Relaxed structures: AuAl with Zn on 5 of 12 Au sites and Ga on 6 of 12 Al sites

The cell and atoms relaxed within their starting symmetry. The learned potential PET-MAD chose the sites of any additives.

The crystal (Al6Au7Ga6Zn5), relaxed in r2SCAN:
24
Lattice="7.9461 0.2107 -0.0678 -1.7787 6.7092 0.1845 -2.4798 -3.6936 7.6383" pbc="T T T"
Au 6.183 5.47 0.158
Zn 3.845 4.331 1.04
Au 4.067 1.688 1.194
Al 1.706 5.844 1.333
Ga 6.244 0.293 1.437
Al 6.386 3.2 1.379
Ga 1.638 2.647 1.643
Zn 0.885 0.044 2.346
Au 0.178 4.394 2.83
Ga 3.631 5.255 3.485
Al 3.185 1.001 3.613
Au 4.909 2.902 3.653
Zn -1.311 0.543 4.088
Ga 0.721 2.15 4.137
Ga 0.055 -1.847 4.263
Au 3.512 -1.156 4.963
Zn 2.795 3.189 5.445
Ga 2.043 0.589 6.128
Al -2.569 2.89 6.265
Al 1.961 -2.691 6.366
Al -2.733 -0.026 6.494
Au -0.472 1.461 6.479
Zn -0.151 -1.165 6.723
Au -2.456 -2.288 7.599
